Relaxed structures: Fm-3m Al(111) on P4/mmm NbIr(101)

4 cells of Al(111) on 2 of NbIr(101), with [10-1] along [1-1-1]; the film is strained by +1.4% and −1.5% in the plane and +0.3% along its normal. The learned potential PET-MAD placed the film on the substrate, for up to three pairs of terminations. DFT then relaxed up to 6 Å on each side of the interface, with the rest of the substrate held and the rest of the film rigid, and the same atoms of each slab alone.

The interface (Al24Ir12Nb12), relaxed in r2SCAN+rVV10:
48
Lattice="2.8529 4.7974 0 -2.8529 4.7974 0 0 0 38.4" pbc="T T F"
Nb 0.001 0.374 6.61
Nb 0.001 5.171 6.61
Ir -1.422 2.772 6.802
Ir 1.431 2.772 6.802
Ir -1.427 5.251 8.83
Ir 1.426 5.251 8.83
Nb -0.001 2.817 9.054
Nb -0.001 7.615 9.054
Nb 0 4.505 11.275
Ir -1.426 6.904 11.275
Ir 1.426 6.904 11.275
Nb 0 9.303 11.275
Nb 0 1.404 13.569
Ir -1.426 3.803 13.569
Ir 1.426 3.803 13.569
Nb 0 6.202 13.569
Nb 0 3.007 15.874
Ir -1.426 5.441 15.86
Ir 1.427 5.441 15.86
Nb 0 7.804 15.874
Nb 0.001 4.737 18.029
Nb 0.001 9.535 18.029
Ir -1.426 7.117 18.286
Ir 1.427 7.117 18.286
Al 0.001 1.538 20.294
Al 0.001 6.336 20.293
Al -1.425 3.939 20.352
Al 1.428 3.939 20.352
Al 0.001 3.113 22.624
Al -1.425 5.518 22.643
Al 1.428 5.518 22.643
Al 0.001 7.91 22.624
Al 0.001 4.729 24.931
Al -1.425 7.127 24.931
Al 1.428 7.127 24.931
Al 0.001 9.526 24.931
Al 0.001 1.53 27.234
Al -1.425 3.929 27.234
Al 1.428 3.929 27.234
Al 0.001 6.328 27.234
Al 0.004 3.148 29.531
Al -1.423 5.547 29.531
Al 1.43 5.547 29.531
Al 0.004 7.946 29.531
Al 0.002 4.757 31.852
Al -1.425 7.156 31.852
Al 1.428 7.156 31.852
Al 0.002 9.555 31.852

The strained slab of Fm-3m Al(111) alone (Al24), relaxed in r2SCAN+rVV10:
24
Lattice="2.8529 4.7974 0 -2.8529 4.7974 0 0 0 25.6" pbc="T T F"
Al 0.003 1.559 6.985
Al -1.423 3.958 6.985
Al 1.429 3.958 6.985
Al 0.003 6.356 6.985
Al 0.002 3.175 9.334
Al -1.424 5.573 9.334
Al 1.429 5.573 9.334
Al 0.003 7.972 9.334
Al -1.424 2.397 11.649
Al -2.851 4.795 11.649
Al 0.002 4.795 11.649
Al -1.424 7.194 11.649
Al 0.002 1.597 13.951
Al -1.424 3.996 13.951
Al 1.429 3.996 13.951
Al 0.002 6.394 13.951
Al 0.005 3.215 16.248
Al -1.422 5.614 16.248
Al 1.431 5.614 16.248
Al 0.005 8.013 16.248
Al 0.003 0.027 18.569
Al -1.424 2.425 18.569
Al 1.429 2.425 18.569
Al 0.003 4.824 18.569
